Relaxed point defects in Ag2CdZn3Ga2S8 (P1)

Each is one defect in a periodic cell, named by the atoms that it adds and removes. Nearby atoms may have rearranged, and its site needn't be the most stable one. Unless it was free, the lattice is the bulk crystal's, which may come from another functional.

One S vacancy (Ag8Cd4Ga8S31Zn12, charge +2), relaxed in r2SCAN:
63
Lattice="-6.4215 6.6469 7.9221 -6.4219 -6.6708 -7.9201 6.4132 -6.6933 7.9127" pbc="T T T"
S -4.183 -6.881 -3.86
S -7.109 -4.599 -3.818
Ag -3.195 -4.538 -3.849
Zn -6.407 -3.391 -1.965
Zn -3.25 -7.776 -1.892
S -4.096 -3.298 -1.833
S -0.964 -11 -0.097
Ag -6.396 -6.693 -0.061
S -0.972 -4.366 -0.111
S -7.362 -4.336 -0.096
Ag -0.541 -0.068 -0.065
S -3.903 -6.576 -0.008
Ga -3.233 -4.383 -0.024
Ag -6.441 -0.08 -0.043
Zn -3.239 -7.717 1.901
S -3.868 -3.32 1.886
Cd -0.083 -10.003 2.019
Cd -6.376 -3.396 2.009
Cd -0.099 -3.416 2.022
Zn -3.241 -1.072 1.976
S -0.908 -7.631 2.093
S -7.365 -1.043 2.13
S -0.893 -1.031 2.15
Zn -9.507 -1.565 2.606
S -4.19 -6.915 3.906
S -4.189 -0.215 3.945
S 2.234 -6.9 4.015
Ga -0.047 -6.773 4.002
Ag -3.197 -4.575 4.013
Ga -6.476 -0.108 4.025
Ga -0.064 -0.107 4.041
Ag -3.227 2.158 4.044
S -7.1 -4.619 4.101
S -0.698 -4.612 4.147
Ag 3.213 -4.544 4.077
S -7.117 2.06 4.057
Zn -3.105 -8.299 5.322
S -0.917 -7.933 5.786
S -7.325 -1.207 5.826
S -0.912 -1.22 5.831
Zn -3.256 -1.074 5.888
Zn -6.508 3.242 5.937
Zn 3.147 -7.817 5.964
Zn -6.508 -3.365 5.951
Zn -0.002 -3.36 5.96
S -4.139 -3.288 6.017
S 2.32 -3.291 6.096
S -4.169 3.277 6.139
S -0.998 -4.374 7.826
S 2.497 -6.601 7.919
Ga 3.169 -4.387 7.904
Ga -3.104 -3.748 7.895
Ag -6.347 -0.04 7.861
S -3.851 0.02 7.912
Ga -3.181 2.211 7.908
S 2.544 -3.307 9.805
S -3.981 3.194 9.806
S -3.94 -3.3 9.864
Cd 0.025 -3.345 9.931
Zn -3.248 -1.025 9.957
S -0.92 -1.004 10.004
Ga -0.075 -0.132 11.91
S -0.913 -1.288 13.676

One S vacancy (Ag8Cd4Ga8S31Zn12, charge -2), relaxed in r2SCAN:
63
Lattice="-6.4215 6.6469 7.9221 -6.4219 -6.6708 -7.9201 6.4132 -6.6933 7.9127" pbc="T T T"
S -4.144 -6.795 -3.997
S -7.063 -4.524 -3.951
Zn -3.237 -7.724 -2.017
Zn -6.434 -3.399 -2.018
S -4.097 -3.344 -1.889
S -7.409 -4.357 -0.124
S -1.005 -4.36 -0.118
S -10.321 -0.202 -0.123
S -3.933 -6.6 -0.014
Ga -3.286 -4.384 -0.039
S -0.865 -10.869 0.084
S -3.904 -3.349 1.913
Zn -9.718 -1.13 1.924
Zn -3.261 -7.739 1.976
Cd -6.455 -3.39 2.013
Cd -0.047 -3.37 1.986
Zn -3.241 -1.081 2.023
Cd 0.64 -9.74 2.11
S -7.349 -1.025 2.096
S -0.903 -0.991 2.12
S -0.964 -7.613 2.15
Ag -3.156 2.042 3.947
S -4.261 -6.981 3.97
Ag 3.244 -4.502 4.036
S -4.221 -0.293 4.023
Ga -6.529 -0.075 3.997
Ga -0.023 -0.037 4.003
S -7.295 2.084 4.035
S 2.177 -6.783 4.141
Ga -0.117 -6.734 4.058
S -7.078 -4.621 4.149
S -0.757 -4.55 4.102
Ag -3.328 -4.577 4.216
S -0.94 -7.935 5.82
S -7.309 -1.21 5.813
S -0.882 -1.172 5.799
Zn -3.305 -8.021 5.88
Zn 0.053 -3.325 5.915
Zn -6.538 3.264 5.901
Zn 3.103 -7.84 6.012
Zn -6.377 -3.39 6.049
Zn -3.282 -1.226 6.033
S -4.176 3.173 6.019
S 2.398 -3.254 6.095
S -4.075 -3.384 6.326
S -0.837 -4.391 7.705
Ag 0.074 -6.735 7.857
Ag -6.397 -6.608 7.881
Ga 3.286 -4.342 7.937
Ag -6.364 -0.06 7.909
Ga -3.277 2.168 7.888
S 2.607 -6.577 7.966
Ag -0.054 -0.089 7.996
S -3.857 -0.042 8.009
Ga -3.148 -4.659 8.308
Cd -0.05 -3.387 9.841
S 2.488 -3.314 9.81
S -3.928 3.271 9.791
S -1.138 -1.088 10.096
Zn -3.626 -1.49 10.162
Ag -3.342 -4.221 10.795
Ga -0.145 -0.178 11.932
S -0.942 -1.237 13.787

One S vacancy (Ag8Cd4Ga8S31Zn12, charge +1, atomic moments summing to 0.6 μB), relaxed in r2SCAN:
63
Lattice="-6.4215 6.6469 7.9221 -6.4219 -6.6708 -7.9201 6.4132 -6.6933 7.9127" pbc="T T T"
S -4.185 -6.871 -3.853
Ag -3.192 -4.521 -3.879
S -7.129 -4.625 -3.818
Zn -6.413 -3.417 -1.982
Zn -3.252 -7.765 -1.888
S -4.101 -3.302 -1.833
S -0.97 -10.981 -0.105
S -0.983 -4.375 -0.113
S -7.366 -4.334 -0.093
S -3.931 -6.568 -0.006
Ga -3.245 -4.376 -0.019
Ag -6.409 -0.147 -0.044
Zn -3.243 -7.719 1.893
S -3.865 -3.327 1.899
Cd -0.047 -10.018 2.019
Cd -6.372 -3.425 2.028
Cd -0.113 -3.426 2.029
Zn -3.24 -1.075 1.987
S -0.914 -7.641 2.092
S -7.349 -1.065 2.144
S -0.889 -1.036 2.143
Zn -9.497 -1.544 2.618
S -4.195 -6.917 3.892
S -4.178 -0.19 3.943
S 2.235 -6.874 4.022
Ga -0.047 -6.772 3.996
Ga -6.465 -0.105 4.029
S -7.108 2.062 4.048
S -7.134 -4.643 4.099
Ag -3.193 -4.582 4.057
Ag 3.185 -4.51 4.059
Ga -0.073 -0.134 4.055
Ag -3.242 2.192 4.055
S -0.69 -4.614 4.156
Zn -3.096 -8.305 5.29
S -0.913 -7.955 5.769
S -0.928 -1.251 5.824
S -7.333 -1.208 5.821
Zn -6.474 -3.369 5.936
Zn -3.296 -1.138 5.895
Zn -6.517 3.236 5.935
Zn 3.142 -7.817 5.956
Zn -0.003 -3.401 6.031
S -4.171 -3.324 5.994
S 2.325 -3.282 6.1
S -4.178 3.3 6.148
Ag 5.876 -6.737 7.848
S -0.975 -4.499 7.812
S 2.525 -6.611 7.921
Ga 3.174 -4.385 7.902
Ga -2.869 -3.207 7.889
Ag -6.341 -0.053 7.859
S -3.857 0.048 7.922
Ag -0.023 -0.049 7.861
Ga -3.193 2.221 7.912
S 2.541 -3.307 9.802
S -3.992 3.232 9.796
Cd 0.011 -3.397 9.85
S -3.965 -3.332 9.887
Zn -3.281 -1.093 9.97
S -0.934 -1.04 10.017
Ga -0.083 -0.152 11.903
S -0.914 -1.292 13.686

One S vacancy (Ag8Cd4Ga8S31Zn12, charge -1, atomic moments summing to 0.6 μB), relaxed in r2SCAN:
63
Lattice="-6.4215 6.6469 7.9221 -6.4219 -6.6708 -7.9201 6.4132 -6.6933 7.9127" pbc="T T T"
S -4.136 -6.759 -3.997
S -7.068 -4.524 -3.928
Zn -3.256 -7.737 -2.014
Zn -6.437 -3.391 -1.994
S -4.094 -3.362 -1.906
S -7.409 -4.378 -0.118
S -1.001 -4.364 -0.115
S -3.906 -6.616 0.002
Ga -3.281 -4.394 -0.046
S -10.308 -0.096 -0.046
S -0.876 -10.89 0.053
S -3.905 -3.342 1.898
Zn -3.226 -7.769 1.98
Cd -6.451 -3.4 2.007
Cd -0.054 -3.371 1.997
Zn -9.702 -1.14 1.965
Zn -3.251 -1.074 2.021
Cd 0.576 -9.833 2.077
S -0.902 -7.673 2.141
S -7.343 -1.034 2.091
S -0.909 -0.991 2.122
S -4.232 -6.981 3.975
S -4.227 -0.276 4.025
Ga -6.538 -0.08 3.991
Ga -0.021 -0.04 3.997
S -7.321 2.081 4.03
Ag -3.169 2.069 4.008
S 2.193 -6.867 4.085
Ga -0.105 -6.764 4.059
S -7.095 -4.629 4.137
S -0.744 -4.583 4.116
Ag 3.215 -4.546 4.057
Ag -3.314 -4.573 4.151
S -0.942 -7.924 5.84
S -7.323 -1.216 5.805
S -0.882 -1.175 5.799
Zn -3.307 -7.959 5.926
Zn 0.001 -3.341 5.949
Zn -6.542 3.261 5.904
Zn 3.115 -7.861 6.01
Zn -6.418 -3.393 6.021
Zn -3.267 -1.199 6.012
S 2.354 -3.273 6.097
S -4.172 3.22 6.077
S -4.092 -3.374 6.27
S -0.923 -4.375 7.779
Ag 0.066 -6.712 7.864
Ag -6.404 -6.628 7.887
S 2.591 -6.585 7.947
Ga 3.27 -4.357 7.928
Ag -6.375 -0.054 7.884
Ga -3.27 2.171 7.92
S -3.865 -0.061 8.011
Ag -0.013 -0.087 7.969
Ga -3.227 -4.538 8.178
S 2.516 -3.336 9.82
S -3.93 3.274 9.816
Cd 0 -3.385 9.884
Zn -3.488 -1.426 10.097
S -1.074 -1.084 10.083
Ag -3.375 -4.158 10.784
Ga -0.117 -0.171 11.945
S -0.931 -1.239 13.786

One Ag vacancy (Ag7Cd4Ga8S32Zn12, charge -1), relaxed in r2SCAN:
63
Lattice="-6.4215 6.6469 7.9221 -6.4219 -6.6708 -7.9201 6.4132 -6.6933 7.9127" pbc="T T T"
S -4.201 -6.94 -3.94
Ag -3.252 -4.567 -3.891
S -7.116 -4.589 -3.813
Zn -3.253 -7.817 -1.978
Zn -6.453 -3.348 -1.968
S -4.107 -3.301 -1.829
S -0.932 -11.2 -0.124
S -7.39 -4.343 -0.101
S -0.956 -4.342 -0.104
Ag -6.375 -6.696 -0.046
S -3.859 -6.615 -0.004
Ga -3.228 -4.393 -0.023
Cd -0.05 -10.11 1.935
S -3.89 -3.317 1.878
Zn -9.699 -1.052 1.926
Zn -3.24 -7.778 1.985
Cd -6.432 -3.352 2.01
Cd -0.037 -3.257 1.989
Zn -3.164 -1.067 1.976
S -0.855 -0.89 2.022
S -0.902 -7.708 2.106
S -7.345 -0.991 2.117
S -4.197 -6.964 3.977
S 2.235 -6.949 3.982
Ga -0.061 -6.788 4.01
Ag -3.253 -4.589 4.038
Ag 3.176 -4.568 4.026
S -4.184 -0.28 3.979
Ga -6.479 -0.118 4.029
Ga -0.086 -0.116 3.986
Ag -3.239 2.101 4.037
S -7.121 -4.617 4.085
S -0.697 -4.598 4.071
S -7.119 2.068 4.12
S -0.927 -7.884 5.815
S -7.32 -1.249 5.829
S -0.9 -1.215 5.822
Zn -3.301 -7.79 6.014
Zn 3.232 -7.818 5.957
Zn -6.482 -3.436 6.001
Zn -0.036 -3.384 5.951
Zn -3.257 -1.167 5.958
Zn -6.465 3.362 5.963
S -4.124 -3.339 6.095
S 2.313 -3.329 6.095
S -4.106 3.355 6.089
S -0.986 -4.366 7.813
Ag 0.039 -6.71 7.868
S -4.011 -6.623 7.919
S 2.533 -6.635 7.912
Ga -3.27 -4.475 7.901
Ga 3.243 -4.434 7.886
Ag -6.38 -0.047 7.876
S -3.863 0.045 7.921
Ga -3.248 2.27 7.902
S -3.918 -3.361 9.795
S 2.525 -3.356 9.78
S -3.905 3.339 9.802
Cd -0.017 -3.392 9.924
Zn -3.24 -1.124 9.902
S -0.902 -1.017 10.034
Ga -0.08 -0.143 11.979
S -0.865 -1.179 13.818

One Cd vacancy (Ag8Cd3Ga8S32Zn12, charge -1, atomic moments summing to 0.7 μB), relaxed in r2SCAN:
63
Lattice="-6.4215 6.6469 7.9221 -6.4219 -6.6708 -7.9201 6.4132 -6.6933 7.9127" pbc="T T T"
S -4.179 -6.906 -3.936
S -7.16 -4.587 -3.809
Zn -3.267 -7.824 -1.955
Zn -6.449 -3.361 -1.965
S -4.105 -3.325 -1.85
S -0.984 -11.029 -0.115
S -7.377 -4.372 -0.089
S -0.955 -4.34 -0.112
S -3.877 -6.618 0.003
Ga -3.233 -4.41 -0.032
S -3.896 -3.329 1.872
Cd -0.041 -10.04 1.994
Zn -3.28 -7.892 1.98
Cd -6.437 -3.358 2.03
Cd -0.027 -3.361 2.022
Zn -9.656 -1.08 1.976
Zn -3.253 -1.059 1.975
S -0.929 -7.667 2.127
S -7.322 -0.995 2.112
S -0.904 -0.98 2.115
S -7.044 2.135 3.942
Ag -3.315 2.158 3.904
S -4.182 -6.962 3.975
S 2.24 -6.959 3.975
Ga -0.055 -6.791 4.03
Ag -3.255 -4.594 4.031
Ag 3.174 -4.582 4.035
S -4.185 -0.267 3.988
Ga -0.054 -0.091 4.03
Ga -6.496 -0.019 4.024
Ag -9.535 2.09 4.003
S -7.122 -4.666 4.079
S -0.701 -4.605 4.131
S -7.326 -1.233 5.798
S -0.886 -1.214 5.834
S -0.897 -7.87 5.871
Zn -6.459 -3.406 5.942
Zn -3.246 -1.149 5.948
Zn -6.489 3.221 5.854
Zn -3.274 -7.848 5.956
Zn 3.17 -7.819 5.971
Zn -0.066 -3.428 6.064
S -4.115 -3.331 6.084
S 2.298 -3.33 6.069
S -4.109 3.328 6.083
Ag -6.373 -6.717 7.862
S -3.854 -6.616 7.911
S 2.534 -6.605 7.912
Ag -0.017 -6.529 7.903
Ga -3.153 -4.396 7.891
Ag -6.395 -0.057 7.868
S -3.867 0.031 7.934
Ga -3.247 2.248 7.891
Ga 3.146 -4.348 7.957
S -0.925 -4.212 8.017
Ag 0.001 -0.045 7.965
S -3.949 -3.371 9.79
S 2.324 -3.346 9.76
S -3.901 3.328 9.798
Zn -3.169 -1.159 9.911
S -0.87 -1.151 10.007
Ga -0.072 -0.212 11.886
S -0.899 -1.259 13.751

One Zn vacancy (Ag8Cd4Ga8S32Zn11, charge -2), relaxed in r2SCAN:
63
Lattice="-6.4215 6.6469 7.9221 -6.4219 -6.6708 -7.9201 6.4132 -6.6933 7.9127" pbc="T T T"
S -4.188 -6.935 -3.939
S -7.135 -4.597 -3.805
Ag -3.271 -4.52 -3.794
Zn -3.276 -7.825 -1.944
Zn -6.366 -3.361 -1.947
S -4.103 -3.242 -1.82
S -0.982 -11.011 -0.072
Ga -3.279 -4.354 -0.094
S -7.392 -4.338 -0.098
S -0.975 -4.345 -0.127
Ag -6.378 -6.693 -0.044
S -3.869 -6.607 -0.001
S -3.887 -3.311 1.873
Zn -3.269 -1.013 1.925
Cd -0.002 -10.032 2.022
Zn -3.251 -7.741 1.976
Cd -6.411 -3.376 2.019
Cd -0.046 -3.358 1.985
Zn -9.665 -1.114 1.98
S -0.928 -7.676 2.081
S -7.328 -1.004 2.097
S -0.902 -0.978 2.099
S 2.224 -7.005 3.982
S -4.178 -6.921 3.972
Ga 0.014 -6.785 3.965
Ag -3.249 -4.548 4.017
S -4.197 -0.287 3.994
Ga -6.491 -0.112 4.014
Ga -0.063 -0.101 4.005
Ag -3.26 2.093 4.026
Ag 3.15 -4.682 4.066
S -7.126 -4.625 4.096
S -0.708 -4.605 4.088
S -7.124 2.059 4.11
S -0.899 -7.895 5.775
S -7.337 -1.235 5.814
S -0.903 -1.22 5.816
Zn -3.228 -7.832 5.926
Zn -0.018 -3.386 5.942
Zn -6.487 -3.411 5.963
Zn -3.259 -1.158 5.958
Zn -6.464 3.388 5.954
S -4.131 -3.337 6.096
S 2.314 -3.336 6.113
S -4.101 3.353 6.092
Ag 0.098 -6.718 7.833
S -0.977 -4.371 7.807
S -3.882 -6.651 7.912
S 2.564 -6.608 7.928
Ga -3.25 -4.435 7.901
Ag -6.38 -0.033 7.861
S -3.864 0.046 7.9
Ga -3.237 2.266 7.899
Ga 3.143 -4.464 7.961
S -3.889 -3.367 9.798
S 2.488 -3.301 9.825
S -3.911 3.308 9.817
Cd -0.055 -3.365 9.932
Zn -3.289 -1.06 9.945
S -0.92 -0.997 10.017
Ga -0.07 -0.17 11.987
S -0.966 -1.242 13.697
Ag -0.003 -0.089 15.687

One Zn vacancy (Ag8Cd4Ga8S32Zn11, charge -1, atomic moments summing to 0.7 μB), relaxed in r2SCAN:
63
Lattice="-6.4215 6.6469 7.9221 -6.4219 -6.6708 -7.9201 6.4132 -6.6933 7.9127" pbc="T T T"
S -4.185 -6.927 -3.93
S -7.132 -4.59 -3.804
Ag -3.257 -4.556 -3.836
Zn -6.383 -3.35 -1.953
Zn -3.273 -7.83 -1.941
S -4.096 -3.299 -1.867
S -0.98 -11.026 -0.086
Ga -3.257 -4.35 -0.078
S -7.385 -4.333 -0.101
S -0.964 -4.34 -0.129
Ag -6.387 -6.684 -0.043
S -3.873 -6.598 -0.008
S -3.888 -3.305 1.87
Zn -3.265 -1.013 1.936
Cd -0.004 -10.04 2.013
Zn -3.25 -7.739 1.972
Cd -6.418 -3.372 2.024
Cd -0.043 -3.355 1.992
Zn -9.655 -1.115 1.985
S -0.925 -7.681 2.08
S -7.319 -0.993 2.097
S -0.899 -0.972 2.105
S 2.23 -7.001 3.998
S -4.174 -6.925 3.969
Ga 0.011 -6.785 3.962
Ag -3.254 -4.55 4.019
S -4.191 -0.277 3.995
Ga -6.486 -0.111 4.024
Ga -0.065 -0.099 4.02
Ag -3.262 2.105 4.026
Ag 3.154 -4.688 4.064
S -7.129 -4.632 4.097
S -0.712 -4.61 4.087
S -7.123 2.068 4.114
S -0.907 -7.891 5.778
S -7.337 -1.235 5.822
S -0.904 -1.221 5.825
Zn -3.243 -7.83 5.932
Zn -0.026 -3.388 5.942
Zn -6.482 -3.41 5.956
Zn -3.264 -1.157 5.962
Zn -6.457 3.397 5.958
S -4.128 -3.342 6.096
S 2.31 -3.343 6.096
S -4.101 3.354 6.097
Ag 0.081 -6.708 7.81
S -0.973 -4.377 7.809
S -3.89 -6.654 7.922
S 2.539 -6.611 7.937
Ga 3.149 -4.458 7.94
Ga -3.249 -4.438 7.901
Ag -6.384 -0.029 7.864
S -3.867 0.049 7.906
Ga -3.234 2.269 7.905
S -3.888 -3.358 9.801
S 2.495 -3.309 9.811
S -3.908 3.305 9.831
Cd -0.049 -3.365 9.932
Zn -3.287 -1.05 9.944
S -0.919 -1.001 10.021
Ga -0.064 -0.176 11.985
S -0.977 -1.232 13.708
Ag -0.016 -0.088 15.694

One Ga vacancy (Ag8Cd4Ga7S32Zn12, charge -3), loosely relaxed in r2SCAN:
63
Lattice="-6.4215 6.6469 7.9221 -6.4219 -6.6708 -7.9201 6.4132 -6.6933 7.9127" pbc="T T T"
S -4.177 -6.945 -3.912
S -7.131 -4.605 -3.806
Ag -3.281 -4.508 -3.727
Zn -6.339 -3.32 -1.98
Zn -3.312 -7.813 -1.819
S -4.129 -3.315 -1.748
S -0.974 -11.014 -0.104
S -7.377 -4.338 -0.113
S -1.107 -4.32 -0.148
Ag -6.269 -6.694 -0.048
S -3.826 -6.619 0.004
Zn -3.287 -7.767 1.847
Cd -0.086 -3.421 1.84
S -3.842 -3.34 1.809
Cd -0.02 -10.047 2.028
Cd -6.255 -3.352 1.962
Zn -3.273 -1.204 2.037
Zn -9.664 -1.099 2.01
S -0.905 -7.697 2.101
S -7.334 -1.007 2.124
S -0.905 -0.991 2.137
Ag -3.289 -4.488 3.923
S -4.185 -6.954 3.956
S 2.221 -6.907 3.958
Ga -0.077 -6.764 3.991
Ag 3.19 -4.557 3.99
S -4.201 -0.233 4.021
Ga -6.5 -0.103 4.042
Ga -0.043 -0.11 4.021
S -7.121 -4.606 4.065
S -0.704 -4.583 4.067
S -7.123 2.078 4.111
Ag -3.235 2.109 4.067
S -0.917 -7.865 5.808
S -7.331 -1.236 5.832
S -0.915 -1.216 5.832
Zn 3.108 -7.951 5.932
Zn -3.255 -7.812 5.926
Zn -6.472 -3.383 5.933
Zn -0.034 -3.381 5.928
Zn -3.273 -1.152 5.965
S 2.306 -3.379 6.072
S -4.119 -3.347 6.098
Zn -6.447 3.244 6.08
S -4.087 3.374 6.097
S -0.973 -4.361 7.814
Ag 0.069 -6.721 7.879
S -3.888 -6.633 7.92
S 2.575 -6.646 7.926
Ga 3.16 -4.451 7.903
Ga -3.25 -4.421 7.907
Ag -6.416 0.131 7.874
S -3.867 0.053 7.925
Ga -3.201 2.281 7.906
S -3.895 -3.374 9.819
S 2.513 -3.389 9.814
S -3.926 3.34 9.793
Cd -0.023 -3.379 9.944
Zn -3.256 -1.104 9.905
S -0.919 -1.009 10.021
Ga -0.056 -0.121 11.943
S -0.911 -1.242 13.711
Ag -0.003 -0.081 15.786

One Ga vacancy (Ag8Cd4Ga7S32Zn12, charge -2, atomic moments summing to 0.7 μB), relaxed in r2SCAN:
63
Lattice="-6.4215 6.6469 7.9221 -6.4219 -6.6708 -7.9201 6.4132 -6.6933 7.9127" pbc="T T T"
S -4.167 -6.931 -3.903
S -7.118 -4.599 -3.803
Ag -3.283 -4.486 -3.701
Zn -6.376 -3.317 -1.969
Zn -3.299 -7.82 -1.825
S -4.146 -3.307 -1.688
S -0.971 -11.02 -0.107
Ag -6.264 -6.702 -0.052
S -7.378 -4.358 -0.12
S -1.13 -4.314 -0.124
S -3.825 -6.626 0.007
Zn -3.291 -7.79 1.846
Cd -0.052 -3.425 1.848
S -3.841 -3.318 1.785
Cd -6.309 -3.365 1.939
Cd -0.028 -10.041 2.02
Zn -9.662 -1.098 2.011
Zn -3.246 -1.142 1.992
S -0.915 -7.691 2.103
S -7.327 -1.011 2.121
S -0.893 -0.997 2.132
Ag -3.296 -4.515 3.914
S -4.18 -6.963 3.95
S 2.223 -6.917 3.963
Ga -0.079 -6.767 3.992
Ag 3.208 -4.567 3.992
S -4.195 -0.267 3.994
Ga -6.501 -0.105 4.039
Ga -0.037 -0.11 4.024
S -7.096 -4.599 4.06
S -0.712 -4.582 4.063
S -7.128 2.077 4.126
Ag -3.232 2.088 4.072
S -0.921 -7.862 5.811
S -7.322 -1.227 5.837
S -0.909 -1.212 5.832
Zn 3.109 -7.928 5.938
Zn -3.26 -7.824 5.932
Zn -6.47 -3.379 5.94
Zn -0.034 -3.377 5.929
Zn -3.261 -1.142 5.965
S 2.307 -3.379 6.061
S -4.107 -3.347 6.074
Zn -6.46 3.25 6.096
S -4.099 3.36 6.096
S -0.968 -4.358 7.815
Ag 0.061 -6.715 7.877
S -3.884 -6.637 7.921
S 2.568 -6.636 7.911
Ga -3.241 -4.429 7.903
Ga 3.164 -4.434 7.896
Ag -6.437 0.134 7.882
S -3.885 0.055 7.921
Ga -3.208 2.277 7.903
S -3.896 -3.377 9.828
S 2.513 -3.408 9.823
S -3.909 3.336 9.798
Cd -0.024 -3.371 9.949
Zn -3.254 -1.101 9.901
S -0.919 -1.001 10.021
Ga -0.053 -0.126 11.943
S -0.92 -1.242 13.714
Ag 0.003 -0.078 15.782

One interstitial S atom (Ag8Cd4Ga8S33Zn12, charge -2), loosely relaxed in r2SCAN:
65
Lattice="-6.4215 6.6469 7.9221 -6.4219 -6.6708 -7.9201 6.4132 -6.6933 7.9127" pbc="T T T"
S -4.242 -7.155 -3.809
S -7.12 -4.62 -3.735
Ag -3.197 -4.748 -3.35
Zn -3.208 -7.9 -1.885
Zn -6.427 -3.328 -1.921
S -4.097 -3.266 -1.698
S -1.028 -11.055 -0.059
S -7.277 -4.355 -0.064
S -3.867 -6.637 0.004
Ga -3.159 -4.433 0.041
S -0.888 -4.422 -0.006
S -3.873 0.004 0.024
Zn -3.343 -7.893 1.944
S -3.846 -3.365 1.908
Zn -9.509 -0.561 1.894
Cd 0.172 -3.285 1.973
Zn -3.204 -1.122 2.01
Cd -0.032 -10.131 2.125
Cd -6.374 -3.437 2.095
S -1.029 -7.732 2.174
S -7.192 -1.076 2.167
S -0.881 -0.98 2.154
S -9.254 1.766 2.175
S -4.238 -6.984 3.877
Ag -3.125 -4.704 3.943
Ag -3.261 2.118 3.911
S 2.241 -6.92 3.997
Ga -0.063 -6.795 3.993
S -0.614 -4.595 3.985
S -4.103 -0.291 4.003
S -7.154 -4.717 4.127
Ga -6.392 -0.19 4.098
Ga -0.041 -0.138 4.104
S -6.946 1.962 4.395
S -0.868 -7.871 5.831
Zn -3.232 -7.802 5.82
S -4.061 -3.428 5.835
Zn 0.049 -3.355 5.84
S -7.28 -1.339 5.86
S -0.93 -1.237 5.863
Zn 3.193 -7.807 5.954
Zn -6.378 -3.49 5.996
Zn -3.301 -1.209 6.022
S -3.994 3.39 6.012
S 2.366 -3.407 6.055
Zn -6.306 3.285 6.13
S -3.952 -6.643 7.638
S -0.981 -4.342 7.564
Ag 0.005 -6.624 7.947
Ga 3.133 -4.469 7.915
Ga -3.315 -4.365 7.922
Ag 0.02 -0.105 7.941
S -3.796 0.281 7.863
Ga -3.132 2.427 7.883
Ag -6.306 -0.236 7.954
S -4.552 -2.568 8.852
S 2.282 -3.414 9.742
S -3.756 3.58 9.73
Zn -3.284 -1.001 9.871
Cd -0.435 -3.707 9.963
S -0.97 -1.165 10.041
Ag -3.272 2.142 11.767
Ga -0.1 -0.222 11.915
S -0.899 -1.311 13.754
Ag 0.009 -0.066 15.802

One interstitial S atom (Ag8Cd4Ga8S33Zn12, charge -1, atomic moments summing to 0.7 μB), loosely relaxed in r2SCAN:
65
Lattice="-6.4215 6.6469 7.9221 -6.4219 -6.6708 -7.9201 6.4132 -6.6933 7.9127" pbc="T T T"
S -4.231 -7.17 -3.842
S -7.109 -4.631 -3.754
Ag -3.073 -4.933 -3.23
Zn -3.186 -7.9 -1.885
Zn -6.424 -3.359 -1.929
S -4.096 -3.291 -1.737
S -1.024 -11.065 -0.073
S -7.319 -4.363 -0.076
S -3.863 -6.642 0
Ga -3.196 -4.424 0.041
S -0.921 -4.407 -0.021
S -3.864 0 0.019
S -3.905 -3.349 1.901
Zn -9.568 -0.524 1.938
Zn -3.345 -7.874 1.953
Cd 0.151 -3.326 1.982
Zn -3.191 -1.128 1.99
Cd -0.152 -10.09 2.09
S -1.013 -7.693 2.141
Cd -6.45 -3.376 2.058
S -0.87 -1.001 2.127
S -7.267 -0.988 2.168
S -4.218 -6.976 3.911
Ag -3.161 -4.667 3.935
Ag -3.243 2.108 3.903
S 2.239 -6.909 4.011
Ga -0.062 -6.795 3.998
S -0.647 -4.604 4.01
S -4.104 -0.303 3.989
S -7.144 -4.681 4.114
Ga -6.383 -0.187 4.101
Ga -0.05 -0.144 4.066
S -6.958 1.968 4.353
Zn -3.232 -7.87 5.832
S -0.876 -7.902 5.813
Zn 0.061 -3.362 5.839
S -4.068 -3.407 5.888
S -7.259 -1.324 5.878
S -0.9 -1.24 5.853
Zn 3.196 -7.821 5.957
Zn -6.402 -3.49 5.987
Zn -3.253 -1.205 5.986
S -4.028 3.339 6.014
S 2.375 -3.396 6.053
Zn -6.343 3.299 6.116
S -0.92 -4.372 7.601
S -3.912 -6.67 7.674
Ga -3.212 -4.446 7.797
Ag -6.391 -6.732 7.874
Ag 0.029 -6.699 7.907
Ga 3.126 -4.468 7.912
Ag 0.039 -0.075 7.912
S -3.811 0.201 7.862
Ga -3.175 2.384 7.89
Ag -6.297 -0.177 7.956
S -4.406 -2.713 9.07
S 2.302 -3.404 9.747
S -3.784 3.534 9.731
Zn -3.248 -0.926 9.897
Cd -0.421 -3.615 9.97
S -0.945 -1.103 10.032
S -2.977 -4.707 10.13
Ag -3.267 2.137 11.776
Ga -0.081 -0.186 11.921
S -0.894 -1.289 13.746
